Relaxed structures from a DFT study of Hf on W's site in free-standing monolayer 2H-WSe2

They can include metastable forms and reference structures, such as a clean host or a free molecule. Learned potentials proposed many of the starting structures, and made any amorphous part.

A slab (HfSe72W35, charge +1, net moment 1 μB), relaxed in HSE06:
108
Lattice="19.7233 0 0 -9.8616 17.0809 0 0 0 19" pbc="T T F"
Se 6.583 1.9 7.837
Se 9.862 1.9 7.833
Se 13.141 1.9 7.837
Se 0.001 2.019 7.823
Se 8.221 4.746 7.838
Se 11.504 4.746 7.838
Se -1.657 4.804 7.818
Se 1.657 4.804 7.817
Se 4.938 4.75 7.837
Se 14.786 4.75 7.838
Se -3.292 7.605 7.835
Se 0.001 7.61 7.839
Se 3.293 7.605 7.835
Se 6.578 7.59 7.833
Se 9.862 7.589 7.838
Se 13.147 7.59 7.833
Se -4.921 10.427 7.835
Se -1.639 10.441 7.832
Se 1.641 10.441 7.832
Se 4.923 10.427 7.835
Se 8.217 10.43 7.837
Se 11.508 10.43 7.837
Se -6.529 13.244 7.818
Se 6.531 13.244 7.818
Se -3.271 13.276 7.839
Se 0.001 13.28 7.832
Se 3.272 13.276 7.839
Se -8.114 16.072 7.824
Se -4.872 16.114 7.817
Se -1.629 16.13 7.835
Se 1.63 16.13 7.836
Se 4.874 16.114 7.818
Se 8.115 16.072 7.824
Se 3.285 1.897 7.859
Se 16.439 1.897 7.859
Se 9.863 13.287 7.859
Hf 0.001 0 9.5
W 9.862 0.005 9.5
W 8.224 2.846 9.5
W 11.5 2.846 9.5
W 4.941 2.852 9.5
W 14.783 2.852 9.5
W -1.663 2.953 9.5
W 1.663 2.953 9.5
W -3.294 5.712 9.5
W 0.001 5.71 9.5
W 3.295 5.711 9.5
W 6.577 5.699 9.5
W 9.862 5.693 9.5
W 13.147 5.699 9.5
W 4.937 8.537 9.5
W 8.216 8.536 9.5
W 11.509 8.536 9.5
W 14.788 8.537 9.5
W -1.647 8.552 9.5
W 1.648 8.553 9.5
W -6.562 11.372 9.5
W -3.278 11.378 9.5
W 0.001 11.387 9.5
W 3.28 11.378 9.5
W 6.563 11.372 9.5
W 9.862 11.376 9.5
W -8.135 14.163 9.5
W -4.916 14.226 9.5
W -1.63 14.231 9.5
W 1.632 14.231 9.5
W 4.917 14.226 9.501
W 8.137 14.163 9.501
W -6.471 17.045 9.5
W 6.473 17.045 9.501
W -3.268 17.078 9.5
W 3.269 17.078 9.501
Se 3.286 1.897 11.141
Se 16.439 1.898 11.142
Se 9.863 13.287 11.142
Se 6.583 1.901 11.163
Se 9.862 1.9 11.167
Se 13.141 1.901 11.164
Se 0.001 2.019 11.177
Se 8.22 4.746 11.162
Se 11.504 4.746 11.162
Se -1.656 4.804 11.182
Se 1.658 4.804 11.183
Se 4.938 4.75 11.163
Se 14.786 4.751 11.163
Se -3.292 7.605 11.165
Se 0.001 7.61 11.161
Se 3.293 7.604 11.165
Se 6.577 7.59 11.167
Se 9.862 7.589 11.162
Se 13.147 7.59 11.167
Se -4.921 10.427 11.165
Se -1.639 10.44 11.168
Se 1.641 10.44 11.168
Se 4.923 10.427 11.165
Se 8.217 10.429 11.163
Se 11.508 10.43 11.163
Se -6.529 13.244 11.183
Se 6.531 13.244 11.183
Se -3.271 13.276 11.161
Se 0.001 13.28 11.168
Se 3.272 13.276 11.162
Se -8.113 16.072 11.177
Se -4.872 16.114 11.183
Se -1.629 16.13 11.165
Se 1.63 16.13 11.165
Se 4.874 16.114 11.183
Se 8.115 16.072 11.177

A slab (HfSe72W35, net moment 2 μB), relaxed in HSE06:
108
Lattice="19.7233 0 0 -9.8616 17.0809 0 0 0 19" pbc="T T F"
Se 6.581 1.899 7.838
Se 9.862 1.898 7.836
Se 13.143 1.899 7.838
Se 0.001 2.006 7.834
Se 4.935 4.748 7.839
Se 8.219 4.745 7.84
Se 11.505 4.745 7.84
Se 14.789 4.747 7.839
Se -1.654 4.803 7.818
Se 1.655 4.805 7.817
Se -3.292 7.606 7.837
Se 0 7.611 7.839
Se 3.293 7.606 7.837
Se 6.577 7.591 7.837
Se 9.862 7.588 7.837
Se 13.147 7.591 7.837
Se -4.923 10.431 7.833
Se -1.641 10.442 7.835
Se 1.641 10.442 7.835
Se 4.923 10.431 7.833
Se 8.216 10.43 7.84
Se 11.509 10.429 7.841
Se -6.556 13.259 7.841
Se -3.277 13.275 7.838
Se 0 13.281 7.834
Se 3.276 13.275 7.838
Se 6.556 13.259 7.842
Se 9.863 13.269 7.835
Se -8.117 16.08 7.806
Se -4.876 16.112 7.819
Se -1.632 16.127 7.838
Se 1.632 16.127 7.839
Se 4.876 16.112 7.821
Se 8.117 16.08 7.809
Se 3.281 1.891 7.864
Se 16.442 1.891 7.864
W 9.862 0.002 9.501
W 4.941 2.85 9.5
W 8.222 2.845 9.501
W 11.502 2.845 9.501
W 14.783 2.849 9.501
W -1.657 2.954 9.5
W 1.658 2.956 9.499
W -3.292 5.713 9.5
W 0.001 5.714 9.5
W 3.293 5.713 9.5
W 6.575 5.696 9.5
W 9.862 5.694 9.5
W 13.149 5.696 9.5
W -4.934 8.543 9.5
W 4.934 8.544 9.5
W 8.22 8.533 9.5
W 11.504 8.533 9.5
W -1.647 8.552 9.5
W 1.647 8.552 9.5
W -6.558 11.367 9.501
W -3.283 11.379 9.501
W 0 11.388 9.5
W 3.283 11.38 9.501
W 6.558 11.366 9.501
W 9.862 11.379 9.501
W -4.911 14.229 9.501
W -1.635 14.227 9.501
W 1.635 14.227 9.501
W 4.91 14.228 9.501
W 8.21 14.185 9.501
W 11.515 14.186 9.5
W -6.482 17.033 9.5
W 6.484 17.033 9.501
Hf 9.863 17.03 9.5
W -3.271 17.078 9.5
W 3.27 17.078 9.501
Se 3.281 1.891 11.135
Se 16.443 1.892 11.137
Se 6.58 1.899 11.163
Se 9.862 1.898 11.165
Se 13.143 1.899 11.164
Se 0.001 2.006 11.165
Se 4.935 4.748 11.162
Se 8.219 4.745 11.161
Se 11.505 4.745 11.161
Se 14.789 4.748 11.162
Se -1.654 4.803 11.182
Se 1.655 4.804 11.182
Se -3.292 7.606 11.164
Se 0 7.611 11.161
Se 3.293 7.606 11.164
Se 6.577 7.591 11.163
Se 9.862 7.588 11.164
Se 13.147 7.591 11.163
Se -4.923 10.431 11.168
Se -1.641 10.441 11.165
Se 1.641 10.441 11.165
Se 4.924 10.431 11.168
Se 8.215 10.429 11.161
Se 11.509 10.429 11.16
Se -6.556 13.259 11.16
Se -3.276 13.275 11.163
Se 0 13.28 11.167
Se 3.276 13.274 11.164
Se 6.557 13.259 11.16
Se 9.863 13.269 11.167
Se -8.118 16.082 11.194
Se -4.876 16.112 11.182
Se -1.632 16.128 11.163
Se 1.631 16.127 11.163
Se 4.876 16.111 11.181
Se 8.119 16.08 11.193

A slab (HfSe72W35), relaxed in HSE06:
108
Lattice="19.7233 0 0 -9.8616 17.0809 0 0 0 19" pbc="T T F"
Se 3.309 1.901 7.83
Se 6.586 1.9 7.833
Se 9.863 1.898 7.828
Se 13.152 1.898 7.831
Se -0.003 2.003 7.839
Se 8.223 4.746 7.827
Se 11.508 4.743 7.834
Se 14.794 4.742 7.832
Se -1.651 4.818 7.803
Se 1.659 4.775 7.838
Se 4.937 4.751 7.833
Se -3.291 7.606 7.835
Se 0.005 7.61 7.831
Se 3.291 7.604 7.823
Se 6.577 7.59 7.831
Se 9.863 7.587 7.827
Se 13.15 7.59 7.828
Se -4.925 10.436 7.827
Se -1.644 10.444 7.827
Se 1.639 10.44 7.829
Se 4.921 10.428 7.822
Se 8.215 10.429 7.832
Se 11.51 10.427 7.832
Se -6.564 13.266 7.839
Se -3.284 13.283 7.831
Se -0.006 13.282 7.827
Se 3.273 13.272 7.83
Se 6.555 13.256 7.836
Se 9.869 13.265 7.828
Se -8.127 16.08 7.759
Se -4.909 16.133 7.839
Se -1.639 16.128 7.827
Se 1.629 16.128 7.835
Se 4.863 16.102 7.802
Se 8.126 16.082 7.838
Se 16.471 1.878 7.879
W 3.321 0.02 9.498
W 6.597 -0.001 9.495
W 9.854 0.002 9.493
W 4.942 2.85 9.494
W 11.507 2.84 9.492
W 14.793 2.846 9.495
W 1.692 2.878 9.497
W 8.227 2.852 9.492
W -1.623 2.989 9.499
W -3.29 5.704 9.494
W -0.01 5.718 9.495
W 3.299 5.724 9.493
W 6.582 5.694 9.491
W 9.862 5.693 9.491
W 13.156 5.696 9.492
W 1.651 8.548 9.492
W 4.928 8.542 9.491
W 8.222 8.534 9.491
W 11.506 8.53 9.491
W 14.787 8.546 9.492
W -1.64 8.555 9.493
W -6.562 11.369 9.494
W -3.284 11.385 9.493
W -0.004 11.389 9.492
W 3.284 11.377 9.492
W 6.554 11.362 9.492
W 9.864 11.376 9.493
W -4.92 14.228 9.495
W -1.64 14.232 9.494
W 1.632 14.224 9.493
W 4.904 14.231 9.494
W 8.215 14.177 9.496
W 11.504 14.195 9.497
Hf -9.757 17.021 9.5
W 6.462 16.991 9.498
W 3.277 17.078 9.494
Se 16.468 1.88 11.117
Se 11.507 4.744 11.149
Se 3.311 1.904 11.164
Se 6.588 1.901 11.155
Se 9.863 1.899 11.157
Se 13.15 1.898 11.156
Se -0.002 2.005 11.16
Se 8.223 4.747 11.155
Se 14.792 4.744 11.156
Se -1.651 4.822 11.19
Se 1.66 4.778 11.153
Se 4.939 4.753 11.153
Se -3.292 7.608 11.152
Se 0.005 7.612 11.156
Se 3.292 7.606 11.162
Se 6.577 7.59 11.151
Se 9.863 7.587 11.155
Se 13.149 7.59 11.156
Se -4.925 10.435 11.16
Se -1.643 10.444 11.159
Se 1.64 10.441 11.155
Se 4.921 10.427 11.161
Se 8.215 10.427 11.152
Se 11.509 10.425 11.153
Se -6.563 13.264 11.153
Se -3.282 13.282 11.157
Se -0.005 13.281 11.159
Se 3.272 13.27 11.155
Se 6.554 13.254 11.151
Se 9.868 13.261 11.162
Se -8.127 16.079 11.241
Se -4.906 16.132 11.153
Se -1.637 16.128 11.16
Se 1.628 16.127 11.151
Se 4.86 16.1 11.189
Se 8.124 16.079 11.158

A slab (HfSe72W35), relaxed in HSE06:
108
Lattice="19.7233 0 0 -9.8616 17.0809 0 0 0 19" pbc="T T F"
Se 6.581 1.899 7.837
Se 9.862 1.898 7.836
Se 13.142 1.898 7.838
Se 0 2.004 7.835
Se 4.935 4.748 7.838
Se 8.219 4.745 7.84
Se 11.505 4.745 7.84
Se 14.789 4.747 7.84
Se -1.654 4.803 7.818
Se 1.655 4.804 7.817
Se -3.292 7.605 7.837
Se 0 7.61 7.84
Se 3.293 7.606 7.837
Se 6.577 7.591 7.837
Se 9.862 7.588 7.837
Se 13.147 7.591 7.837
Se -4.923 10.431 7.833
Se -1.641 10.441 7.835
Se 1.642 10.441 7.835
Se 4.924 10.431 7.833
Se 8.216 10.43 7.84
Se 11.508 10.43 7.84
Se -6.556 13.259 7.841
Se -3.276 13.274 7.838
Se 0 13.28 7.835
Se 3.276 13.275 7.838
Se 6.556 13.259 7.842
Se 9.863 13.269 7.835
Se -8.117 16.08 7.807
Se -4.875 16.111 7.819
Se -1.631 16.127 7.838
Se 1.632 16.127 7.839
Se 4.876 16.112 7.822
Se 8.118 16.082 7.81
Se 3.281 1.891 7.863
Se 16.441 1.892 7.864
W 9.862 0.003 9.501
W 4.94 2.849 9.5
W 8.222 2.845 9.5
W 11.501 2.845 9.501
W 14.783 2.849 9.502
W -1.66 2.954 9.501
W 1.66 2.956 9.5
W -3.292 5.713 9.501
W 0.001 5.713 9.501
W 3.293 5.712 9.5
W 6.575 5.696 9.5
W 9.862 5.694 9.5
W 13.149 5.696 9.501
W -4.934 8.543 9.501
W 4.934 8.543 9.5
W 8.22 8.534 9.5
W 11.504 8.533 9.5
W -1.646 8.551 9.501
W 1.647 8.551 9.501
W -6.558 11.367 9.501
W -3.283 11.379 9.501
W 0 11.387 9.501
W 3.284 11.379 9.501
W 6.558 11.367 9.501
W 9.862 11.38 9.5
W -4.91 14.229 9.501
W -1.635 14.227 9.501
W 1.636 14.227 9.501
W 4.91 14.228 9.501
W 8.21 14.186 9.501
W 11.516 14.185 9.5
W -6.482 17.033 9.5
W 6.483 17.035 9.502
Hf 9.865 17.031 9.5
W -3.27 17.078 9.5
W 3.269 17.079 9.502
Se 3.282 1.891 11.136
Se 16.442 1.892 11.139
Se 6.581 1.899 11.163
Se 9.861 1.899 11.166
Se 13.142 1.899 11.165
Se 0.001 2.003 11.165
Se 4.935 4.748 11.162
Se 8.219 4.745 11.161
Se 11.504 4.745 11.161
Se 14.789 4.748 11.162
Se -1.654 4.803 11.183
Se 1.655 4.803 11.183
Se -3.292 7.606 11.164
Se 0 7.61 11.161
Se 3.293 7.605 11.164
Se 6.577 7.591 11.163
Se 9.862 7.588 11.164
Se 13.147 7.591 11.164
Se -4.923 10.431 11.168
Se -1.641 10.441 11.166
Se 1.642 10.441 11.166
Se 4.924 10.431 11.168
Se 8.216 10.43 11.161
Se 11.508 10.43 11.161
Se -6.556 13.259 11.16
Se -3.276 13.274 11.163
Se 0 13.28 11.167
Se 3.276 13.274 11.164
Se 6.557 13.259 11.16
Se 9.863 13.269 11.166
Se -8.116 16.08 11.193
Se -4.876 16.112 11.181
Se -1.632 16.127 11.163
Se 1.631 16.127 11.164
Se 4.876 16.112 11.182
Se 8.119 16.081 11.192

A slab (HfSe72W35, charge +2, net moment 2 μB), relaxed in HSE06:
108
Lattice="19.7233 0 0 -9.8616 17.0809 0 0 0 19" pbc="T T F"
Se 6.585 1.9 7.836
Se 9.86 1.899 7.83
Se 13.142 1.902 7.837
Se -0.002 2.019 7.824
Se 4.937 4.749 7.834
Se 8.22 4.748 7.837
Se 11.506 4.745 7.837
Se 14.785 4.748 7.837
Se -1.655 4.809 7.812
Se 1.66 4.805 7.814
Se -3.29 7.604 7.835
Se 0 7.609 7.839
Se 3.294 7.606 7.835
Se 6.58 7.589 7.831
Se 9.861 7.588 7.837
Se 13.147 7.593 7.83
Se -4.923 10.427 7.834
Se -1.639 10.443 7.829
Se 1.642 10.439 7.83
Se 4.922 10.426 7.835
Se 8.217 10.431 7.834
Se 11.509 10.429 7.836
Se -6.529 13.246 7.815
Se 6.531 13.242 7.814
Se -3.27 13.275 7.839
Se -0.001 13.279 7.83
Se 3.272 13.277 7.839
Se -8.112 16.071 7.821
Se -4.874 16.113 7.815
Se -1.63 16.131 7.834
Se 1.632 16.129 7.835
Se 4.87 16.11 7.812
Se 8.112 16.073 7.824
Se 3.285 1.899 7.859
Se 16.446 1.893 7.859
Se 9.86 13.286 7.858
W 9.864 0.006 9.5
W 13.134 0 9.5
W 8.226 2.848 9.5
W 11.496 2.843 9.5
W 14.791 2.848 9.5
W 4.944 2.852 9.5
W -1.661 2.966 9.5
W 1.661 2.957 9.5
W -3.294 5.707 9.5
W 0.003 5.706 9.5
W 3.296 5.711 9.5
W 6.574 5.697 9.5
W 9.864 5.692 9.5
W 13.148 5.704 9.5
W 4.94 8.535 9.5
W 8.215 8.539 9.5
W 11.508 8.533 9.5
W 14.788 8.536 9.5
W -1.647 8.557 9.5
W 1.647 8.552 9.5
W -6.562 11.376 9.5
W -3.279 11.375 9.5
W 0.003 11.385 9.5
W 3.279 11.379 9.5
W 6.563 11.371 9.5
W 9.863 11.373 9.5
W -8.135 14.163 9.5
W -4.916 14.225 9.5
W -1.629 14.233 9.5
W 1.628 14.229 9.5
W 4.921 14.225 9.5
W 8.133 14.164 9.5
W -6.471 17.044 9.5
W 6.463 17.037 9.5
Hf -9.856 17.078 9.5
W -3.271 17.076 9.5
Se 3.285 1.899 11.142
Se 16.447 1.892 11.141
Se 9.86 13.286 11.142
Se 6.585 1.9 11.164
Se 9.86 1.899 11.17
Se 13.142 1.902 11.163
Se -0.002 2.019 11.176
Se 4.937 4.749 11.166
Se 8.22 4.748 11.163
Se 11.506 4.745 11.162
Se 14.785 4.748 11.163
Se -1.655 4.809 11.188
Se 1.66 4.805 11.186
Se -3.29 7.604 11.165
Se 0 7.609 11.161
Se 3.294 7.606 11.165
Se 6.58 7.589 11.169
Se 9.861 7.588 11.163
Se 13.147 7.593 11.17
Se -4.923 10.426 11.166
Se -1.639 10.443 11.171
Se 1.642 10.44 11.17
Se 4.922 10.426 11.165
Se 8.217 10.431 11.166
Se 11.509 10.429 11.164
Se -6.529 13.246 11.185
Se 6.531 13.242 11.186
Se -3.269 13.275 11.161
Se -0.001 13.279 11.17
Se 3.272 13.277 11.161
Se -8.112 16.071 11.179
Se -4.874 16.113 11.186
Se -1.629 16.131 11.166
Se 1.632 16.129 11.165
Se 4.87 16.11 11.187
Se 8.112 16.073 11.176

A slab (HfSe72W35, charge -1, net moment 1 μB), relaxed in r2SCAN+rVV10:
108
Lattice="19.7951 0 0 -9.8975 17.143 0 0 0 19" pbc="T T F"
Se 3.308 1.905 7.836
Se 6.604 1.904 7.836
Se 9.899 1.903 7.834
Se 13.197 1.903 7.834
Se -0.001 1.995 7.819
Se -1.655 4.813 7.817
Se 1.662 4.789 7.834
Se 4.952 4.765 7.836
Se 8.25 4.761 7.834
Se 11.549 4.76 7.837
Se 14.848 4.761 7.834
Se -3.3 7.631 7.834
Se 0.004 7.633 7.833
Se 3.302 7.629 7.83
Se 6.6 7.618 7.836
Se 9.899 7.616 7.834
Se 13.198 7.618 7.834
Se -4.941 10.472 7.831
Se -1.647 10.479 7.831
Se 1.647 10.477 7.832
Se 4.942 10.468 7.83
Se 8.247 10.471 7.836
Se 11.55 10.47 7.836
Se -6.582 13.313 7.835
Se -3.291 13.329 7.833
Se -0.001 13.329 7.831
Se 3.289 13.323 7.833
Se 6.581 13.309 7.834
Se 9.902 13.325 7.836
Se -8.165 16.142 7.783
Se 8.169 16.146 7.819
Se -4.923 16.186 7.835
Se -1.643 16.185 7.83
Se 1.639 16.185 7.834
Se 4.901 16.169 7.817
Se 16.513 1.894 7.862
W 3.34 0.003 9.5
W 1.679 2.894 9.5
W 4.954 2.858 9.499
W 8.253 2.858 9.499
W 11.548 2.853 9.499
W 14.845 2.857 9.499
W -1.643 2.953 9.5
W -3.302 5.729 9.499
W -0.003 5.735 9.499
W 3.306 5.737 9.499
W 6.602 5.714 9.499
W 9.899 5.713 9.499
W 13.201 5.715 9.499
W -4.949 8.574 9.499
W -1.647 8.581 9.499
W 1.654 8.578 9.499
W 4.946 8.573 9.499
W 8.25 8.567 9.499
W 11.549 8.566 9.499
W -6.584 11.414 9.499
W -3.293 11.425 9.499
W 0 11.429 9.499
W 3.295 11.421 9.499
W 6.582 11.411 9.499
W 9.899 11.423 9.5
W 8.231 14.242 9.5
W 11.565 14.248 9.5
W -4.934 14.277 9.499
W -1.643 14.282 9.499
W 1.642 14.278 9.499
W 4.93 14.277 9.499
Hf -9.845 17.112 9.501
W -3.279 17.137 9.499
W -0.003 17.141 9.499
W 3.285 17.137 9.499
W 6.519 17.089 9.5
Se 16.513 1.895 11.137
Se 3.308 1.905 11.163
Se 6.605 1.904 11.162
Se 9.899 1.903 11.164
Se 13.197 1.903 11.164
Se -0.001 1.996 11.181
Se -1.655 4.814 11.182
Se 1.662 4.789 11.165
Se 4.952 4.765 11.162
Se 8.251 4.761 11.164
Se 11.549 4.76 11.161
Se 14.848 4.762 11.164
Se -3.3 7.631 11.164
Se 0.004 7.633 11.165
Se 3.302 7.629 11.169
Se 6.6 7.618 11.163
Se 9.899 7.616 11.164
Se 13.198 7.618 11.164
Se -4.941 10.472 11.167
Se -1.647 10.479 11.167
Se 1.647 10.477 11.166
Se 4.941 10.469 11.169
Se 8.247 10.471 11.162
Se 11.551 10.47 11.163
Se -6.581 13.313 11.164
Se -3.291 13.328 11.165
Se -0.001 13.329 11.167
Se 3.289 13.322 11.165
Se 6.58 13.309 11.165
Se 9.902 13.324 11.163
Se -8.164 16.142 11.217
Se 8.168 16.145 11.182
Se -4.923 16.186 11.164
Se -1.642 16.185 11.167
Se 1.638 16.185 11.164
Se 4.901 16.169 11.182

A slab (HfSe72W35, charge -1, net moment 1 μB), relaxed in HSE06:
108
Lattice="19.7233 0 0 -9.8616 17.0809 0 0 0 19" pbc="T T F"
Se 3.298 1.899 7.841
Se 6.581 1.898 7.84
Se 9.862 1.897 7.838
Se 13.148 1.897 7.839
Se -0.002 1.997 7.821
Se 4.934 4.749 7.841
Se 8.22 4.745 7.838
Se 11.507 4.744 7.841
Se 14.793 4.746 7.839
Se -1.65 4.802 7.819
Se 1.655 4.774 7.838
Se -3.289 7.605 7.839
Se 0.004 7.607 7.838
Se 3.29 7.602 7.834
Se 6.575 7.591 7.84
Se 9.862 7.589 7.839
Se 13.15 7.591 7.838
Se -4.924 10.435 7.835
Se -1.642 10.442 7.836
Se 1.64 10.44 7.837
Se 4.923 10.431 7.834
Se 8.216 10.433 7.841
Se 11.508 10.432 7.84
Se -6.558 13.265 7.838
Se -3.281 13.281 7.838
Se -0.002 13.282 7.836
Se 3.275 13.274 7.838
Se 6.555 13.26 7.838
Se 9.866 13.275 7.841
Se -8.129 16.08 7.782
Se -4.905 16.128 7.838
Se -1.637 16.127 7.835
Se 1.631 16.127 7.839
Se 4.878 16.109 7.819
Se 8.132 16.084 7.821
Se 16.453 1.888 7.871
W 3.331 0.004 9.5
W 9.858 -0.001 9.5
W 4.937 2.849 9.5
W 8.224 2.849 9.5
W 11.506 2.843 9.5
W 14.788 2.849 9.5
W 1.678 2.886 9.5
W -1.638 2.953 9.5
W -3.29 5.711 9.5
W -0.004 5.716 9.5
W 3.294 5.717 9.5
W 6.579 5.695 9.5
W 9.862 5.693 9.5
W 13.152 5.695 9.5
W -4.932 8.545 9.5
W 1.648 8.548 9.5
W 4.928 8.542 9.5
W 8.219 8.536 9.5
W 11.506 8.535 9.5
W -1.642 8.551 9.5
W -6.56 11.372 9.5
W -3.282 11.384 9.5
W -0.001 11.388 9.5
W 3.282 11.379 9.5
W 6.557 11.369 9.5
W 9.863 11.38 9.5
W -4.918 14.227 9.5
W -1.638 14.231 9.5
W 1.635 14.227 9.5
W 4.909 14.226 9.5
W 8.201 14.185 9.5
W 11.523 14.194 9.5
Hf -9.807 17.05 9.5
W 6.486 17.023 9.5
W -3.267 17.076 9.5
W 3.271 17.075 9.5
Se 16.454 1.888 11.13
Se 3.298 1.899 11.159
Se 6.581 1.898 11.16
Se 9.862 1.897 11.162
Se 13.148 1.897 11.162
Se -0.002 1.996 11.179
Se 4.934 4.749 11.16
Se 8.22 4.745 11.162
Se 11.507 4.744 11.159
Se 14.793 4.746 11.162
Se -1.65 4.802 11.182
Se 1.655 4.773 11.162
Se -3.289 7.605 11.161
Se 0.004 7.607 11.163
Se 3.29 7.602 11.166
Se 6.575 7.591 11.161
Se 9.862 7.589 11.162
Se 13.15 7.591 11.162
Se -4.924 10.435 11.165
Se -1.642 10.442 11.165
Se 1.64 10.44 11.163
Se 4.923 10.431 11.166
Se 8.216 10.433 11.16
Se 11.508 10.432 11.16
Se -6.558 13.265 11.162
Se -3.281 13.281 11.162
Se -0.002 13.282 11.164
Se 3.275 13.274 11.163
Se 6.555 13.26 11.162
Se 9.866 13.275 11.159
Se -8.129 16.081 11.218
Se -4.905 16.128 11.162
Se -1.637 16.127 11.165
Se 1.63 16.127 11.161
Se 4.878 16.109 11.182
Se 8.132 16.084 11.179

A slab (HfSe72W35, charge -2), relaxed in r2SCAN+rVV10:
108
Lattice="19.7951 0 0 -9.8975 17.143 0 0 0 19" pbc="T T F"
Se 3.298 1.903 7.845
Se 6.601 1.903 7.839
Se 9.898 1.903 7.838
Se 13.196 1.902 7.839
Se 16.499 1.903 7.846
Se 0.001 1.987 7.798
Se -1.655 4.787 7.832
Se 1.656 4.787 7.832
Se 4.948 4.764 7.839
Se 8.248 4.762 7.838
Se 11.548 4.762 7.838
Se 14.848 4.764 7.839
Se -3.298 7.628 7.834
Se 0 7.629 7.835
Se 3.298 7.628 7.834
Se 6.597 7.62 7.838
Se 9.898 7.62 7.838
Se 13.198 7.62 7.838
Se -4.94 10.473 7.834
Se -1.646 10.478 7.834
Se 1.647 10.478 7.835
Se 4.941 10.472 7.834
Se 8.245 10.476 7.839
Se 11.55 10.476 7.839
Se -6.579 13.316 7.833
Se -3.29 13.328 7.835
Se 0.001 13.33 7.835
Se 3.291 13.328 7.836
Se 6.58 13.316 7.834
Se 9.898 13.336 7.845
Se -8.175 16.149 7.799
Se 8.177 16.149 7.8
Se -4.922 16.183 7.832
Se -1.641 16.185 7.834
Se 1.643 16.185 7.835
Se 4.924 16.183 7.833
Hf 0.001 0 9.5
W -1.662 2.9 9.5
W 1.664 2.9 9.5
W 4.951 2.858 9.501
W 8.25 2.856 9.501
W 11.546 2.856 9.501
W 14.846 2.858 9.501
W -3.3 5.733 9.5
W 0 5.732 9.501
W 3.3 5.732 9.501
W 6.598 5.716 9.501
W 9.898 5.715 9.501
W 13.198 5.716 9.501
W -4.944 8.574 9.501
W -1.649 8.579 9.501
W 1.649 8.579 9.501
W 4.944 8.574 9.501
W 8.247 8.571 9.501
W 11.549 8.571 9.501
W -6.582 11.419 9.501
W -3.292 11.425 9.501
W 0.001 11.428 9.501
W 3.293 11.425 9.502
W 6.582 11.418 9.502
W 9.897 11.428 9.501
W -8.218 14.253 9.501
W -4.933 14.277 9.501
W -1.642 14.281 9.501
W 1.644 14.281 9.502
W 4.933 14.277 9.502
W 8.219 14.252 9.501
W -6.553 17.133 9.501
W -3.282 17.134 9.501
W 0.001 17.138 9.501
W 3.284 17.134 9.502
W 6.554 17.132 9.501
Se 3.297 1.903 11.156
Se 6.6 1.903 11.163
Se 9.898 1.903 11.165
Se 13.196 1.903 11.164
Se 16.499 1.903 11.155
Se 0.001 1.987 11.202
Se -1.655 4.787 11.169
Se 1.656 4.787 11.169
Se 4.948 4.764 11.163
Se 8.248 4.762 11.164
Se 11.548 4.762 11.164
Se 14.848 4.764 11.163
Se -3.298 7.628 11.167
Se 0 7.629 11.166
Se 3.298 7.627 11.168
Se 6.597 7.62 11.164
Se 9.898 7.62 11.164
Se 13.199 7.62 11.164
Se -4.94 10.473 11.168
Se -1.646 10.478 11.167
Se 1.647 10.477 11.168
Se 4.941 10.472 11.169
Se 8.246 10.476 11.163
Se 11.55 10.477 11.163
Se -6.579 13.316 11.169
Se -3.29 13.328 11.166
Se 0.001 13.329 11.168
Se 3.291 13.328 11.167
Se 6.58 13.316 11.169
Se 9.898 13.336 11.157
Se -8.175 16.149 11.201
Se 8.178 16.149 11.202
Se -4.923 16.183 11.17
Se -1.642 16.185 11.168
Se 1.643 16.185 11.168
Se 4.924 16.183 11.17
